Relaxed structures: BiCuO4

Biaxial strain was applied to BiCuO4 in the (001) plane. Positive strain is tensile. Indices refer to the conventional cell of the ordered crystal (Cmmm). On the tetragonal axes of the simpler crystal in which Cu and Bi aren't told apart, (001) is of the type {001}. The atoms and the rest of the lattice relaxed, so that the only stress is the imposed one.

BiCuO4 (Cmmm), relaxed in r2SCAN:
{"group": "Cmmm", "cell": {"a": 6.515, "b": 6.534, "c": 3.286}, "sites": [["Bi", "2c", 0, 0.5, 0.5], ["Cu", "2a", 0, 0, 0], ["O", "4g", 0.2101, 0.5, 0], ["O", "4j", 0, 0.1803, 0.5]]}

BiCuO4 (Cmmm), relaxed in PBEsol:
{"group": "Cmmm", "cell": {"a": 6.537, "b": 6.538, "c": 3.284}, "sites": [["Bi", "2c", 0, 0.5, 0.5], ["Cu", "2a", 0, 0, 0], ["O", "4g", 0.211, 0.5, 0], ["O", "4j", 0, 0.1778, 0.5]]}

BiCuO4 (Cmmm), relaxed in HSE06:
{"group": "Cmmm", "cell": {"a": 6.243, "b": 6.482, "c": 3.391}, "sites": [["Bi", "2c", 0, 0.5, 0.5], ["Cu", "2a", 0, 0, 0], ["O", "4g", 0.2115, 0.5, 0], ["O", "4j", 0, 0.1886, 0.5]]}

BiCuO4 (Cmmm), relaxed in HISS (doubtful: it relaxed to a cell whose proportions differ from the given one's by over 8%):
{"group": "Cmmm", "cell": {"a": 6.158, "b": 6.407, "c": 3.377}, "sites": [["Bi", "2c", 0, 0.5, 0.5], ["Cu", "2a", 0, 0, 0], ["O", "4g", 0.2114, 0.5, 0], ["O", "4j", 0, 0.1912, 0.5]]}

BiCuO4 (Cmmm), -1% biaxial strain in the (001) plane, relaxed in r2SCAN:
{"group": "Cmmm", "cell": {"a": 6.45, "b": 6.47, "c": 3.314}, "sites": [["Bi", "2c", 0, 0.5, 0.5], ["Cu", "2a", 0, 0, 0], ["O", "4g", 0.2098, 0.5, 0], ["O", "4j", 0, 0.1798, 0.5]]}

BiCuO4 (Cmmm), -1% biaxial strain in the (001) plane, relaxed in PBEsol:
{"group": "Cmmm", "cell": {"a": 6.472, "b": 6.473, "c": 3.311}, "sites": [["Bi", "2c", 0, 0.5, 0.5], ["Cu", "2a", 0, 0, 0], ["O", "4g", 0.2105, 0.5, 0], ["O", "4j", 0, 0.1773, 0.5]]}

BiCuO4 (Cmmm), -1% biaxial strain in the (001) plane, relaxed in HSE06:
{"group": "Cmmm", "cell": {"a": 6.18, "b": 6.416, "c": 3.42}, "sites": [["Bi", "2c", 0, 0.5, 0.5], ["Cu", "2a", 0, 0, 0], ["O", "4g", 0.2103, 0.5, 0], ["O", "4j", 0, 0.1876, 0.5]]}

BiCuO4 (Cmmm), -1% biaxial strain in the (001) plane, relaxed in HISS (doubtful: it relaxed to a cell whose proportions differ from the given one's by over 8%):
{"group": "Cmmm", "cell": {"a": 6.096, "b": 6.343, "c": 3.405}, "sites": [["Bi", "2c", 0, 0.5, 0.5], ["Cu", "2a", 0, 0, 0], ["O", "4g", 0.2103, 0.5, 0], ["O", "4j", 0, 0.1897, 0.5]]}

BiCuO4 (Cmmm), -0.5% biaxial strain in the (001) plane, relaxed in r2SCAN:
{"group": "Cmmm", "cell": {"a": 6.482, "b": 6.502, "c": 3.3}, "sites": [["Bi", "2c", 0, 0.5, 0.5], ["Cu", "2a", 0, 0, 0], ["O", "4g", 0.21, 0.5, 0], ["O", "4j", 0, 0.1801, 0.5]]}

BiCuO4 (Cmmm), -0.5% biaxial strain in the (001) plane, relaxed in PBEsol:
{"group": "Cmmm", "cell": {"a": 6.505, "b": 6.506, "c": 3.297}, "sites": [["Bi", "2c", 0, 0.5, 0.5], ["Cu", "2a", 0, 0, 0], ["O", "4g", 0.2108, 0.5, 0], ["O", "4j", 0, 0.1775, 0.5]]}

BiCuO4 (Cmmm), -0.5% biaxial strain in the (001) plane, relaxed in HSE06:
{"group": "Cmmm", "cell": {"a": 6.211, "b": 6.448, "c": 3.405}, "sites": [["Bi", "2c", 0, 0.5, 0.5], ["Cu", "2a", 0, 0, 0], ["O", "4g", 0.2108, 0.5, 0], ["O", "4j", 0, 0.1882, 0.5]]}

BiCuO4 (Cmmm), -0.5% biaxial strain in the (001) plane, relaxed in HISS (doubtful: it relaxed to a cell whose proportions differ from the given one's by over 8%):
{"group": "Cmmm", "cell": {"a": 6.127, "b": 6.375, "c": 3.391}, "sites": [["Bi", "2c", 0, 0.5, 0.5], ["Cu", "2a", 0, 0, 0], ["O", "4g", 0.2109, 0.5, 0], ["O", "4j", 0, 0.1904, 0.5]]}

BiCuO4 (Cmmm), +0.5% biaxial strain in the (001) plane, relaxed in r2SCAN:
{"group": "Cmmm", "cell": {"a": 6.547, "b": 6.568, "c": 3.273}, "sites": [["Bi", "2c", 0, 0.5, 0.5], ["Cu", "2a", 0, 0, 0], ["O", "4g", 0.2102, 0.5, 0], ["O", "4j", 0, 0.1806, 0.5]]}

BiCuO4 (Cmmm), +0.5% biaxial strain in the (001) plane, relaxed in PBEsol:
{"group": "Cmmm", "cell": {"a": 6.57, "b": 6.571, "c": 3.27}, "sites": [["Bi", "2c", 0, 0.5, 0.5], ["Cu", "2a", 0, 0, 0], ["O", "4g", 0.2112, 0.5, 0], ["O", "4j", 0, 0.178, 0.5]]}

BiCuO4 (Cmmm), +0.5% biaxial strain in the (001) plane, relaxed in HSE06:
{"group": "Cmmm", "cell": {"a": 6.274, "b": 6.513, "c": 3.377}, "sites": [["Bi", "2c", 0, 0.5, 0.5], ["Cu", "2a", 0, 0, 0], ["O", "4g", 0.2118, 0.5, 0], ["O", "4j", 0, 0.1891, 0.5]]}

BiCuO4 (Cmmm), +0.5% biaxial strain in the (001) plane, relaxed in HISS (doubtful: it relaxed to a cell whose proportions differ from the given one's by over 8%):
{"group": "Cmmm", "cell": {"a": 6.189, "b": 6.439, "c": 3.364}, "sites": [["Bi", "2c", 0, 0.5, 0.5], ["Cu", "2a", 0, 0, 0], ["O", "4g", 0.2119, 0.5, 0], ["O", "4j", 0, 0.1919, 0.5]]}

BiCuO4 (Cmmm), +1% biaxial strain in the (001) plane, relaxed in r2SCAN:
{"group": "Cmmm", "cell": {"a": 6.58, "b": 6.6, "c": 3.26}, "sites": [["Bi", "2c", 0, 0.5, 0.5], ["Cu", "2a", 0, 0, 0], ["O", "4g", 0.2103, 0.5, 0], ["O", "4j", 0, 0.1807, 0.5]]}

BiCuO4 (Cmmm), +1% biaxial strain in the (001) plane, relaxed in PBEsol:
{"group": "Cmmm", "cell": {"a": 6.603, "b": 6.604, "c": 3.257}, "sites": [["Bi", "2c", 0, 0.5, 0.5], ["Cu", "2a", 0, 0, 0], ["O", "4g", 0.2114, 0.5, 0], ["O", "4j", 0, 0.1782, 0.5]]}

BiCuO4 (Cmmm), +1% biaxial strain in the (001) plane, relaxed in HSE06:
{"group": "Cmmm", "cell": {"a": 6.305, "b": 6.545, "c": 3.363}, "sites": [["Bi", "2c", 0, 0.5, 0.5], ["Cu", "2a", 0, 0, 0], ["O", "4g", 0.2122, 0.5, 0], ["O", "4j", 0, 0.1897, 0.5]]}

BiCuO4 (Cmmm), +1% biaxial strain in the (001) plane, relaxed in HISS (doubtful: it relaxed to a cell whose proportions differ from the given one's by over 8%):
{"group": "Cmmm", "cell": {"a": 6.219, "b": 6.471, "c": 3.351}, "sites": [["Bi", "2c", 0, 0.5, 0.5], ["Cu", "2a", 0, 0, 0], ["O", "4g", 0.2125, 0.5, 0], ["O", "4j", 0, 0.1927, 0.5]]}

BiCuO4 (Cmmm), +1% biaxial strain in the (001) plane, other dimensions held, relaxed in r2SCAN:
{"group": "Cmmm", "cell": {"a": 6.58, "b": 6.6, "c": 3.287}, "sites": [["Bi", "2c", 0, 0.5, 0.5], ["Cu", "2a", 0, 0, 0], ["O", "4g", 0.2099, 0.5, 0], ["O", "4j", 0, 0.1806, 0.5]]}

BiCuO4 (Cmmm), +1% biaxial strain in the (001) plane, other dimensions held, relaxed in PBEsol:
{"group": "Cmmm", "cell": {"a": 6.603, "b": 6.604, "c": 3.284}, "sites": [["Bi", "2c", 0, 0.5, 0.5], ["Cu", "2a", 0, 0, 0], ["O", "4g", 0.211, 0.5, 0], ["O", "4j", 0, 0.1779, 0.5]]}

BiCuO4 (Cmmm), +1% biaxial strain in the (001) plane, other dimensions held, relaxed in HSE06:
{"group": "Cmmm", "cell": {"a": 6.305, "b": 6.545, "c": 3.391}, "sites": [["Bi", "2c", 0, 0.5, 0.5], ["Cu", "2a", 0, 0, 0], ["O", "4g", 0.2119, 0.5, 0], ["O", "4j", 0, 0.1896, 0.5]]}

BiCuO4 (Cmmm), +1% biaxial strain in the (001) plane, other dimensions held, relaxed in HISS (doubtful: it relaxed to a cell whose proportions differ from the given one's by over 8%):
{"group": "Cmmm", "cell": {"a": 6.219, "b": 6.471, "c": 3.378}, "sites": [["Bi", "2c", 0, 0.5, 0.5], ["Cu", "2a", 0, 0, 0], ["O", "4g", 0.212, 0.5, 0], ["O", "4j", 0, 0.1926, 0.5]]}
